Relaxed point defects in TaMoC (C2/m)

Each is one defect in a periodic cell, named by the atoms that it adds and removes. Nearby atoms may have rearranged, and its site needn't be the most stable one. Unless it was free, the lattice is the bulk crystal's, which may come from another functional.

One interstitial C atom (C25Mo24Ta24), relaxed in r2SCAN with the lattice free:
73
Lattice="2.5638 -9.2519 -4.7151 -2.5638 -9.2519 4.7151 -10.8958 0 -0.0107" pbc="T T T"
Mo 0.64 -10.807 -3.783
Mo -4.834 -9.255 -3.829
Mo 0.64 -7.703 -3.783
C -6.281 -10.801 -3.53
C -6.281 -7.709 -3.53
C -0.688 -9.255 -3.443
Ta -2.315 -10.787 -3.316
Ta -7.797 -9.255 -3.346
Ta -2.315 -7.723 -3.316
Ta -0.544 -15.417 -1.397
Ta -5.982 -13.881 -1.401
Ta -0.534 -12.344 -1.394
Ta -5.988 -10.794 -1.403
Ta -0.531 -9.255 -1.352
Ta -5.988 -7.716 -1.403
Ta -0.534 -6.165 -1.394
Ta -5.982 -4.628 -1.401
Ta -0.544 -3.092 -1.397
C -7.512 -15.411 -1.211
C -2.058 -13.876 -1.199
C -7.496 -12.339 -1.204
C -2.05 -10.8 -1.177
C -7.507 -9.255 -1.21
C -2.05 -7.709 -1.177
C -7.496 -6.17 -1.204
C -2.058 -4.633 -1.199
C -7.512 -3.099 -1.211
Mo -8.948 -10.798 -0.951
Mo -8.948 -7.711 -0.951
Mo -3.505 -15.409 -0.936
Mo -8.953 -13.875 -0.941
Mo -3.508 -12.337 -0.939
Mo -3.507 -9.255 -0.938
Mo -3.508 -6.173 -0.939
Mo -8.953 -4.635 -0.941
Mo -3.505 -3.1 -0.936
Mo -7.393 -15.409 0.918
Mo -1.945 -13.875 0.922
Mo -7.39 -12.337 0.921
Mo -1.95 -10.798 0.933
Mo -7.391 -9.255 0.919
Mo -1.95 -7.711 0.933
Mo -7.39 -6.173 0.921
Mo -1.945 -4.635 0.922
Mo -7.393 -3.1 0.918
C -3.386 -15.411 1.192
C -8.841 -13.876 1.181
C -3.402 -12.339 1.186
C -8.849 -10.8 1.158
C -3.392 -9.255 1.192
C -8.849 -7.709 1.158
C -3.402 -6.17 1.186
C -8.841 -4.633 1.181
C -3.386 -3.099 1.192
Ta -10.368 -9.255 1.334
Ta -10.354 -15.417 1.378
Ta -4.916 -13.881 1.383
Ta -10.365 -12.344 1.376
Ta -4.91 -10.794 1.384
Ta -4.91 -7.716 1.384
Ta -10.365 -6.165 1.376
Ta -4.916 -4.628 1.383
Ta -10.354 -3.092 1.378
Ta -8.583 -10.787 3.297
Ta -3.101 -9.255 3.327
Ta -8.583 -7.723 3.297
C -10.21 -9.255 3.424
C -4.617 -10.801 3.511
C -4.617 -7.709 3.511
Mo -11.539 -10.807 3.765
Mo -6.065 -9.255 3.811
Mo -11.539 -7.703 3.765
C -8.013 -9.255 4.706
